Relaxed structures: Pnma Cr3C(010) on P63/mcm Ti5Si3(10-10)

5 cells of Cr3C(010) on 3 of Ti5Si3(10-10), with [100] along [0001]; the film is strained by −0.1% and −1.6% in the plane and +0.8% along its normal. The learned potential PET-MAD placed the film on the substrate, for up to three pairs of terminations. DFT then relaxed up to 6 Å on each side of the interface, with the rest of the substrate held and the rest of the film rigid, and the same atoms of each slab alone.

The interface (40 C, 120 Cr, 36 Si and 60 Ti atoms), relaxed in r2SCAN+rVV10:
256
Lattice="5.1035 0 0 0 22.3199 0 0 0 38.4" pbc="T T F"
Ti 1.276 1.011 7.024
Ti 3.826 6.434 7.024
Ti 1.276 8.451 7.024
Ti 3.826 13.874 7.024
Ti 1.276 15.891 7.024
Ti 3.826 21.313 7.024
Ti 2.549 3.721 7.449
Ti 2.549 11.161 7.449
Ti 2.549 18.602 7.449
Ti 0.002 3.72 7.452
Ti 0.002 11.16 7.452
Ti 0.002 18.6 7.452
Si 3.829 1.453 7.668
Si 1.275 5.988 7.673
Si 3.829 8.893 7.668
Si 1.275 13.428 7.673
Si 3.829 16.333 7.668
Si 1.275 20.868 7.673
Si 1.278 2.285 9.215
Si 3.829 5.155 9.213
Si 1.278 9.725 9.215
Si 3.829 12.595 9.213
Si 1.278 17.165 9.215
Si 3.829 20.035 9.213
Ti 0 0.001 9.512
Ti 2.552 0 9.51
Ti 0 7.441 9.512
Ti 2.552 7.44 9.51
Ti 0 14.881 9.512
Ti 2.552 14.88 9.51
Ti 3.828 2.781 10.096
Ti 1.276 4.658 10.096
Ti 3.828 10.221 10.096
Ti 1.276 12.098 10.096
Ti 3.828 17.661 10.096
Ti 1.276 19.538 10.096
Si 3.828 0.802 11.682
Ti 1.276 1.86 11.682
Ti 3.828 5.58 11.682
Si 1.276 6.638 11.682
Si 3.828 8.242 11.682
Ti 1.276 9.3 11.682
Ti 3.828 13.02 11.682
Si 1.276 14.078 11.682
Si 3.828 15.682 11.682
Ti 1.276 16.74 11.682
Ti 3.828 20.46 11.682
Si 1.276 21.518 11.682
Ti 3.799 2.813 13.238
Ti 1.247 19.507 13.237
Ti 1.294 4.641 13.262
Ti 3.795 10.232 13.308
Ti 1.243 12.088 13.308
Ti 3.846 17.679 13.262
Ti 2.562 0.042 13.77
Ti 2.532 7.419 13.847
Ti 5.096 7.438 13.828
Ti 2.544 14.882 13.828
Ti 5.084 14.9 13.847
Ti 0.011 22.278 13.77
Si 1.194 2.263 14.167
Si 3.88 5.17 14.218
Si 1.328 17.15 14.218
Si 3.746 20.057 14.166
Si 1.24 9.721 14.292
Si 3.79 12.599 14.292
Si 3.915 1.462 15.475
Si 1.363 20.858 15.474
Si 1.227 5.903 15.581
Si 3.811 8.904 15.573
Si 1.26 13.416 15.573
Si 3.78 16.417 15.581
Ti 2.554 3.674 15.864
Ti 0.002 18.646 15.864
Ti 5.094 3.666 16.1
Ti 2.542 18.654 16.099
Ti 2.48 11.142 16.246
Ti 5.032 11.178 16.242
Ti 1.353 0.91 16.387
Ti 3.905 21.41 16.386
Ti 1.263 8.228 16.506
Ti 3.815 14.091 16.506
Ti 3.812 6.483 16.552
Ti 1.261 15.837 16.552
Ti 4.051 1.426 18.002
Si 1.561 2.873 18.027
Si 4.112 19.448 18.027
Ti 1.501 20.893 18.001
Ti 3.687 9.128 18.052
Ti 1.137 13.194 18.052
Si 3.602 4.457 18.195
Ti 1.046 5.443 18.175
Ti 3.598 16.877 18.175
Si 1.05 17.865 18.195
Si 1.075 9.803 18.386
Si 3.627 12.518 18.386
Cr 3.117 6.742 19.195
Cr 0.564 15.58 19.195
Cr 0.215 7.484 19.374
Cr 2.766 14.838 19.377
Cr 4.979 2.983 19.681
Cr 2.426 19.338 19.683
Cr 2.401 1.564 19.809
Cr 2.682 10.853 19.766
Cr 0.132 11.469 19.765
Cr 4.952 20.76 19.807
Cr 2.184 4.06 20.279
Cr 4.737 18.261 20.278
Cr 4.56 5.082 20.422
Cr 2.075 8.525 20.355
Cr 4.629 13.797 20.353
Cr 2.007 17.241 20.422
Cr 4.627 0.553 20.495
Cr 4.619 9.349 20.463
Cr 2.069 12.972 20.462
Cr 2.073 21.771 20.494
Cr 1.313 6.248 21.461
Cr 3.867 16.078 21.457
C 0.538 3.797 21.606
Cr 3.873 7.122 21.6
Cr 1.321 15.201 21.601
C 3.09 18.521 21.605
Cr 1.242 1.913 21.685
Cr 3.823 2.735 21.697
C 3.067 5.281 21.749
C 0.538 8.07 21.698
C 3.05 9.723 21.688
C 0.5 12.599 21.688
C 3.09 14.254 21.698
Cr 1.271 19.59 21.698
Cr 3.795 20.409 21.683
C 3.004 0.899 21.751
Cr 1.304 10.763 21.762
Cr 3.857 11.561 21.76
C 0.516 17.04 21.751
C 0.453 21.422 21.751
Cr 4.585 0.418 22.917
Cr 2.037 4.091 22.925
Cr 2.072 8.482 22.922
Cr 4.608 9.307 22.935
Cr 2.054 13.019 22.936
Cr 4.626 13.842 22.92
Cr 4.59 18.234 22.923
Cr 2.031 21.905 22.918
Cr 4.636 4.905 22.951
Cr 2.082 17.417 22.952
Cr 2.785 1.833 23.721
Cr 0.223 2.657 23.735
Cr 2.806 6.295 23.683
Cr 0.253 7.102 23.687
Cr 2.792 10.741 23.72
Cr 0.232 11.586 23.723
Cr 2.815 15.227 23.685
Cr 0.241 16.033 23.685
Cr 2.784 19.67 23.732
Cr 0.225 20.494 23.722
Cr 1.011 0.438 24.976
C 4.356 1.413 24.978
C 1.778 3.014 24.976
Cr 3.533 4.053 24.974
Cr 1.011 4.902 24.976
C 4.356 5.877 24.978
C 1.778 7.478 24.976
Cr 3.533 8.517 24.974
Cr 1.011 9.366 24.976
C 4.356 10.341 24.978
C 1.778 11.942 24.976
Cr 3.533 12.981 24.974
Cr 1.011 13.83 24.976
C 4.356 14.805 24.978
C 1.778 16.406 24.976
Cr 3.533 17.445 24.974
Cr 1.011 18.294 24.976
C 4.356 19.269 24.978
C 1.778 20.87 24.976
Cr 3.533 21.909 24.974
Cr 2.808 1.806 26.255
Cr 0.225 2.66 26.258
Cr 2.808 6.27 26.255
Cr 0.225 7.125 26.258
Cr 2.808 10.734 26.255
Cr 0.225 11.588 26.258
Cr 2.808 15.198 26.255
Cr 0.225 16.052 26.258
Cr 2.808 19.662 26.255
Cr 0.225 20.516 26.258
Cr 4.593 0.384 27.003
Cr 2.078 3.995 27.005
Cr 4.593 4.848 27.003
Cr 2.078 8.459 27.005
Cr 4.593 9.312 27.003
Cr 2.078 12.923 27.005
Cr 4.593 13.776 27.003
Cr 2.078 17.387 27.005
Cr 4.593 18.24 27.003
Cr 2.078 21.851 27.005
C 3.049 0.79 28.279
Cr 1.302 1.784 28.301
Cr 3.862 2.608 28.316
C 0.504 3.613 28.272
C 3.049 5.254 28.279
Cr 1.302 6.248 28.301
Cr 3.862 7.072 28.316
C 0.504 8.077 28.272
C 3.049 9.718 28.279
Cr 1.302 10.712 28.301
Cr 3.862 11.536 28.316
C 0.504 12.541 28.272
C 3.049 14.182 28.279
Cr 1.302 15.176 28.301
Cr 3.862 16 28.316
C 0.504 17.005 28.272
C 3.049 18.646 28.279
Cr 1.302 19.64 28.301
Cr 3.862 20.464 28.316
C 0.504 21.469 28.272
Cr 4.608 0.378 29.52
Cr 2.059 4.013 29.517
Cr 4.608 4.841 29.52
Cr 2.059 8.477 29.517
Cr 4.608 9.305 29.52
Cr 2.059 12.941 29.517
Cr 4.608 13.769 29.52
Cr 2.059 17.405 29.517
Cr 4.608 18.233 29.52
Cr 2.059 21.869 29.517
Cr 2.762 1.759 30.409
Cr 0.215 2.634 30.407
Cr 2.762 6.223 30.409
Cr 0.215 7.098 30.407
Cr 2.762 10.687 30.409
Cr 0.215 11.562 30.407
Cr 2.762 15.151 30.409
Cr 0.215 16.026 30.407
Cr 2.762 19.615 30.409
Cr 0.215 20.49 30.407
Cr 1.065 0.439 31.443
C 4.379 1.269 31.399
C 1.828 3.125 31.401
Cr 3.619 3.953 31.443
Cr 1.065 4.903 31.443
C 4.379 5.733 31.399
C 1.828 7.589 31.401
Cr 3.619 8.417 31.443
Cr 1.065 9.367 31.443
C 4.379 10.197 31.399
C 1.828 12.053 31.401
Cr 3.619 12.881 31.443
Cr 1.065 13.831 31.443
C 4.379 14.661 31.399
C 1.828 16.517 31.401
Cr 3.619 17.345 31.443
Cr 1.065 18.295 31.443
C 4.379 19.124 31.399
C 1.828 20.981 31.401
Cr 3.619 21.809 31.443

The strained slab of Pnma Cr3C(010) alone (40 C and 120 Cr atoms), relaxed in r2SCAN+rVV10:
160
Lattice="5.1035 0 0 0 22.3199 0 0 0 25.6" pbc="T T F"
Cr 2.563 1.578 6.915
Cr 0.011 2.886 6.914
Cr 2.563 6.042 6.915
Cr 0.01 7.35 6.914
Cr 2.563 10.507 6.915
Cr 0.01 11.815 6.914
Cr 2.563 14.97 6.915
Cr 0.01 16.278 6.914
Cr 2.563 19.434 6.915
Cr 0.01 20.742 6.914
Cr 4.597 0.538 7.58
Cr 2.043 3.927 7.58
Cr 4.597 5.002 7.58
Cr 2.043 8.391 7.58
Cr 4.598 9.466 7.58
Cr 2.042 12.854 7.58
Cr 4.597 13.93 7.581
Cr 2.042 17.319 7.579
Cr 4.597 18.394 7.58
Cr 2.042 21.783 7.58
Cr 1.256 1.802 8.812
Cr 3.807 2.664 8.808
Cr 1.256 6.266 8.812
Cr 3.807 7.128 8.808
Cr 1.256 10.73 8.812
Cr 3.807 11.591 8.808
Cr 1.256 15.194 8.812
Cr 3.807 16.056 8.808
Cr 1.256 19.658 8.812
Cr 3.807 20.52 8.808
C 3.012 0.795 8.871
C 0.461 3.668 8.872
C 3.013 5.258 8.871
C 0.461 8.132 8.872
C 3.013 9.722 8.871
C 0.461 12.595 8.873
C 3.012 14.186 8.871
C 0.461 17.06 8.872
C 3.013 18.65 8.871
C 0.461 21.524 8.872
Cr 4.56 0.42 10.099
Cr 2.006 4.048 10.101
Cr 4.56 4.883 10.099
Cr 2.006 8.512 10.101
Cr 4.56 9.347 10.099
Cr 2.006 12.976 10.101
Cr 4.56 13.812 10.099
Cr 2.006 17.44 10.101
Cr 4.56 18.276 10.099
Cr 2.006 21.904 10.101
Cr 2.754 1.821 10.884
Cr 0.192 2.651 10.886
Cr 2.754 6.285 10.884
Cr 0.192 7.115 10.886
Cr 2.754 10.748 10.884
Cr 0.192 11.579 10.886
Cr 2.754 15.212 10.884
Cr 0.192 16.043 10.886
Cr 2.754 19.676 10.884
Cr 0.192 20.507 10.885
Cr 0.967 0.437 12.149
C 1.734 3.014 12.149
Cr 3.489 4.052 12.147
Cr 0.967 4.901 12.149
C 1.734 7.477 12.149
Cr 3.489 8.517 12.147
Cr 0.967 9.365 12.149
C 1.734 11.941 12.149
Cr 3.489 12.98 12.147
Cr 0.967 13.829 12.149
C 1.734 16.405 12.149
Cr 3.489 17.444 12.147
Cr 0.967 18.293 12.149
C 1.734 20.869 12.149
Cr 3.489 21.908 12.147
C 4.311 1.413 12.152
C 4.311 5.877 12.152
C 4.311 10.341 12.152
C 4.311 14.805 12.152
C 4.311 19.269 12.152
Cr 2.764 1.805 13.429
Cr 0.18 2.66 13.432
Cr 2.764 6.269 13.429
Cr 0.18 7.124 13.432
Cr 2.764 10.733 13.429
Cr 0.18 11.588 13.432
Cr 2.764 15.197 13.429
Cr 0.18 16.052 13.432
Cr 2.764 19.661 13.429
Cr 0.18 20.516 13.432
Cr 4.548 0.383 14.176
Cr 2.034 3.995 14.178
Cr 4.548 4.847 14.176
Cr 2.034 8.459 14.178
Cr 4.548 9.311 14.176
Cr 2.034 12.923 14.178
Cr 4.548 13.775 14.176
Cr 2.034 17.387 14.178
Cr 4.548 18.239 14.176
Cr 2.034 21.851 14.178
C 0.46 3.612 15.445
C 0.46 8.076 15.445
C 0.46 12.54 15.445
C 0.46 17.004 15.445
C 0.46 21.468 15.445
C 3.005 0.79 15.452
Cr 1.258 1.784 15.474
Cr 3.817 2.607 15.489
C 3.005 5.254 15.452
Cr 1.258 6.247 15.474
Cr 3.817 7.071 15.489
C 3.005 9.718 15.452
Cr 1.258 10.711 15.474
Cr 3.817 11.535 15.489
C 3.005 14.182 15.452
Cr 1.258 15.175 15.474
Cr 3.817 15.999 15.489
C 3.005 18.646 15.452
Cr 1.258 19.639 15.474
Cr 3.817 20.463 15.489
Cr 4.564 0.377 16.693
Cr 2.015 4.012 16.69
Cr 4.564 4.841 16.693
Cr 2.015 8.476 16.69
Cr 4.564 9.305 16.693
Cr 2.015 12.94 16.69
Cr 4.564 13.769 16.693
Cr 2.015 17.404 16.69
Cr 4.564 18.233 16.693
Cr 2.015 21.868 16.69
Cr 2.718 1.758 17.583
Cr 0.171 2.633 17.58
Cr 2.718 6.222 17.583
Cr 0.171 7.097 17.58
Cr 2.718 10.686 17.583
Cr 0.171 11.561 17.58
Cr 2.718 15.15 17.583
Cr 0.171 16.025 17.58
Cr 2.718 19.614 17.583
Cr 0.171 20.489 17.58
Cr 1.021 0.439 18.616
C 4.335 1.268 18.572
C 1.784 3.124 18.574
Cr 3.575 3.952 18.616
Cr 1.021 4.903 18.616
C 4.335 5.732 18.572
C 1.784 7.588 18.574
Cr 3.575 8.416 18.616
Cr 1.021 9.367 18.616
C 4.335 10.196 18.572
C 1.784 12.052 18.574
Cr 3.575 12.88 18.616
Cr 1.021 13.831 18.616
C 4.335 14.66 18.572
C 1.784 16.516 18.574
Cr 3.575 17.344 18.616
Cr 1.021 18.294 18.616
C 4.335 19.124 18.572
C 1.784 20.98 18.574
Cr 3.575 21.808 18.616

The interface (40 C, 120 Cr, 36 Si and 60 Ti atoms), relaxed in r2SCAN+rVV10:
256
Lattice="5.1035 0 0 0 22.3199 0 0 0 38.4" pbc="T T F"
Si 1.265 2.916 6.935
Si 3.837 4.529 6.936
Si 1.265 10.355 6.935
Si 3.837 11.969 6.936
Si 1.265 17.795 6.935
Si 3.837 19.409 6.936
Ti 3.82 1.917 7.038
Ti 1.281 5.529 7.037
Ti 3.82 9.357 7.038
Ti 1.281 12.969 7.037
Ti 3.82 16.797 7.038
Ti 1.281 20.409 7.037
Ti 1.275 0.944 8.518
Ti 3.829 6.496 8.518
Ti 1.275 8.384 8.518
Ti 3.829 13.936 8.518
Ti 1.275 15.824 8.518
Ti 3.829 21.376 8.518
Ti 0 3.72 9.086
Ti 2.552 3.721 9.079
Ti 0 11.16 9.086
Ti 2.552 11.161 9.079
Ti 0 18.6 9.086
Ti 2.552 18.601 9.079
Si 3.826 1.449 9.468
Si 1.276 5.991 9.467
Si 3.826 8.889 9.468
Si 1.276 13.431 9.467
Si 3.826 16.328 9.468
Si 1.276 20.871 9.467
Si 1.278 2.254 10.843
Si 3.828 5.185 10.845
Si 1.278 9.694 10.843
Si 3.828 12.625 10.845
Si 1.278 17.134 10.843
Si 3.828 20.065 10.845
Ti 0 0 11.236
Ti 2.552 0 11.235
Ti 0 7.44 11.236
Ti 2.552 7.44 11.235
Ti 0 14.88 11.236
Ti 2.552 14.88 11.235
Ti 3.828 2.79 11.752
Ti 1.276 4.65 11.752
Ti 3.828 10.23 11.752
Ti 1.276 12.09 11.752
Ti 3.828 17.67 11.752
Ti 1.276 19.53 11.752
Ti 1.285 1.857 13.346
Si 1.258 6.643 13.348
Si 3.809 15.677 13.348
Ti 3.837 20.463 13.347
Si 3.841 0.806 13.411
Ti 3.806 5.555 13.35
Si 3.837 8.253 13.372
Ti 1.27 9.327 13.403
Ti 3.822 12.993 13.404
Si 1.286 14.067 13.372
Ti 1.254 16.765 13.35
Si 1.289 21.513 13.411
Ti 1.231 4.614 14.86
Ti 3.781 17.705 14.861
Ti 3.785 10.257 14.99
Ti 1.233 12.063 14.99
Ti 3.834 2.652 15.19
Ti 1.281 19.667 15.189
Ti 2.542 7.433 15.461
Ti 5.094 7.364 15.502
Ti 5.093 14.887 15.461
Ti 2.542 14.956 15.503
Ti 0.043 0.011 15.597
Ti 2.594 22.308 15.596
Si 1.298 2.315 15.814
Si 3.732 5.109 15.849
Si 1.179 17.21 15.85
Si 3.848 20.004 15.814
Si 1.202 9.681 15.992
Si 3.753 12.639 15.992
Si 1.378 5.876 17.129
Si 3.93 16.444 17.131
Si 3.863 8.896 17.177
Si 1.311 13.424 17.177
Ti 0.035 3.793 17.621
Ti 2.585 18.526 17.623
Ti 2.548 3.667 17.833
Ti 5.098 18.654 17.832
Ti 1.564 1.078 17.945
Ti 2.429 11.122 17.914
Ti 4.981 11.198 17.914
Ti 4.115 21.242 17.945
Si 4.08 1.472 18.06
Ti 3.891 6.457 18.106
Ti 1.339 15.863 18.108
Si 1.528 20.848 18.054
Ti 1.376 8.094 18.218
Ti 3.926 14.225 18.219
Cr 1.188 5.33 19.477
Cr 3.749 8.823 19.488
Cr 1.198 13.494 19.488
Cr 3.741 16.989 19.48
Cr 3.791 4.295 19.848
Cr 1.234 18.031 19.845
Cr 0.521 0.444 19.859
Cr 0.896 9.64 19.861
Cr 3.447 12.676 19.862
Cr 3.072 21.875 19.859
Cr 0.404 2.742 20.306
Cr 2.956 19.578 20.305
Cr 2.885 1.828 20.36
Cr 0.334 20.488 20.356
Cr 2.899 6.453 20.483
Cr 0.229 7.128 20.491
Cr 2.781 15.19 20.492
Cr 0.35 15.865 20.486
Cr 2.992 10.628 20.553
Cr 0.442 11.689 20.552
Cr 2.143 4.082 21.613
Cr 4.696 18.24 21.614
C 1.337 1.455 21.692
C 3.934 3.041 21.672
Cr 4.739 4.911 21.723
C 1.364 5.933 21.735
Cr 2.126 8.448 21.708
Cr 4.681 13.871 21.702
C 3.914 16.387 21.736
Cr 2.185 17.411 21.724
C 1.383 19.28 21.671
C 3.89 20.86 21.689
Cr 4.632 0.429 21.799
Cr 4.721 9.311 21.841
Cr 2.17 13.007 21.843
Cr 2.079 21.888 21.8
C 3.905 7.508 21.884
C 1.381 10.322 21.852
C 3.934 11.995 21.852
C 1.354 14.808 21.887
Cr 0.361 2.663 22.931
Cr 2.911 19.657 22.932
Cr 2.88 1.875 22.96
Cr 2.894 6.255 23.029
Cr 0.38 7.102 23.048
Cr 2.927 10.739 23.041
Cr 0.378 11.581 23.042
Cr 2.931 15.217 23.049
Cr 0.345 16.066 23.026
Cr 0.33 20.446 22.96
Cr 1.074 0.426 23.787
Cr 3.648 4.044 23.767
Cr 1.093 4.863 23.773
Cr 3.631 8.496 23.793
Cr 1.101 9.332 23.797
Cr 3.662 12.99 23.796
Cr 1.069 13.827 23.796
Cr 3.655 17.462 23.77
Cr 1.085 18.282 23.77
Cr 3.634 21.897 23.786
C 2.629 0.78 25.049
Cr 4.384 1.819 25.047
Cr 1.862 2.668 25.049
C 2.629 5.244 25.049
Cr 4.384 6.283 25.047
Cr 1.862 7.132 25.049
C 2.629 9.708 25.049
Cr 4.384 10.747 25.047
Cr 1.862 11.596 25.049
C 2.629 14.172 25.049
Cr 4.384 15.211 25.047
Cr 1.862 16.059 25.049
C 2.629 18.636 25.049
Cr 4.384 19.675 25.047
Cr 1.862 20.523 25.049
C 0.103 3.643 25.051
C 0.103 8.107 25.051
C 0.103 12.571 25.051
C 0.103 17.035 25.051
C 0.103 21.499 25.051
Cr 1.076 0.426 26.331
Cr 3.659 4.036 26.328
Cr 1.076 4.89 26.331
Cr 3.659 8.5 26.328
Cr 1.076 9.354 26.331
Cr 3.659 12.964 26.328
Cr 1.076 13.818 26.331
Cr 3.659 17.428 26.328
Cr 1.076 18.282 26.331
Cr 3.659 21.892 26.328
Cr 2.93 1.761 27.078
Cr 0.34 2.614 27.076
Cr 2.93 6.225 27.078
Cr 0.34 7.077 27.076
Cr 2.93 10.689 27.078
Cr 0.34 11.541 27.076
Cr 2.93 15.153 27.078
Cr 0.34 16.006 27.076
Cr 2.93 19.617 27.078
Cr 0.34 20.47 27.076
C 1.355 1.378 28.344
C 1.355 5.842 28.344
C 1.355 10.306 28.344
C 1.355 14.77 28.344
C 1.355 19.234 28.344
Cr 4.713 0.374 28.389
C 3.901 3.02 28.352
Cr 2.154 4.014 28.373
Cr 4.713 4.838 28.389
C 3.901 7.484 28.352
Cr 2.154 8.478 28.373
Cr 4.713 9.302 28.389
C 3.901 11.948 28.352
Cr 2.154 12.942 28.373
Cr 4.713 13.766 28.389
C 3.901 16.412 28.352
Cr 2.154 17.406 28.373
Cr 4.713 18.229 28.389
C 3.901 20.876 28.352
Cr 2.154 21.87 28.373
Cr 2.91 1.778 29.59
Cr 0.356 2.607 29.593
Cr 2.91 6.242 29.59
Cr 0.356 7.071 29.593
Cr 2.91 10.706 29.59
Cr 0.356 11.535 29.593
Cr 2.91 15.17 29.59
Cr 0.356 15.999 29.593
Cr 2.91 19.634 29.59
Cr 0.356 20.463 29.593
Cr 1.066 0.4 30.479
Cr 3.613 3.988 30.482
Cr 1.066 4.864 30.479
Cr 3.613 8.452 30.482
Cr 1.066 9.327 30.479
Cr 3.613 12.916 30.482
Cr 1.066 13.791 30.479
Cr 3.613 17.38 30.482
Cr 1.066 18.256 30.479
Cr 3.613 21.844 30.482
C 2.679 0.89 31.473
Cr 4.471 1.719 31.515
Cr 1.916 2.669 31.516
C 0.127 3.498 31.472
C 2.679 5.354 31.473
Cr 4.471 6.183 31.515
Cr 1.916 7.133 31.516
C 0.127 7.962 31.472
C 2.679 9.818 31.473
Cr 4.471 10.647 31.515
Cr 1.916 11.597 31.516
C 0.127 12.426 31.472
C 2.679 14.282 31.473
Cr 4.471 15.111 31.515
Cr 1.916 16.061 31.516
C 0.127 16.89 31.472
C 2.679 18.746 31.473
Cr 4.471 19.575 31.515
Cr 1.916 20.525 31.516
C 0.127 21.354 31.472
